Relaxed crystal structures

Gd2Co6Ni11 (R-3m), relaxed in PBE:
{"group": "R-3m", "cell": {"a": 8.35, "c": 12.035}, "sites": [["Gd", "6c", 0, 0, 0.3413], ["Ni", "6c", 0, 0, 0.1002], ["Ni", "9d", 0.5, 0, 0.5], ["Co", "18f", 0.2811, 0, 0], ["Ni", "18h", 0.1665, 0.8335, 0.1845]]}

Gd2Co6Ni11 (R-3m), relaxed in PBE:
{"group": "R-3m", "cell": {"a": 8.28, "c": 12.224}, "sites": [["Gd", "6c", 0, 0, 0.3373], ["Ni", "6c", 0, 0, 0.0988], ["Ni", "9d", 0.5, 0, 0.5], ["Ni", "18f", 0.2944, 0, 0], ["Co", "18h", 0.1694, 0.8306, 0.1761]]}

Gd2Co6Ni9Rh2 (R-3m), relaxed in PBE:
{"group": "R-3m", "cell": {"a": 8.43, "c": 12.164}, "sites": [["Gd", "6c", 0, 0, 0.3438], ["Rh", "6c", 0, 0, 0.1062], ["Ni", "9d", 0.5, 0, 0.5], ["Co", "18f", 0.2836, 0, 0], ["Ni", "18h", 0.1678, 0.8322, 0.1844]]}
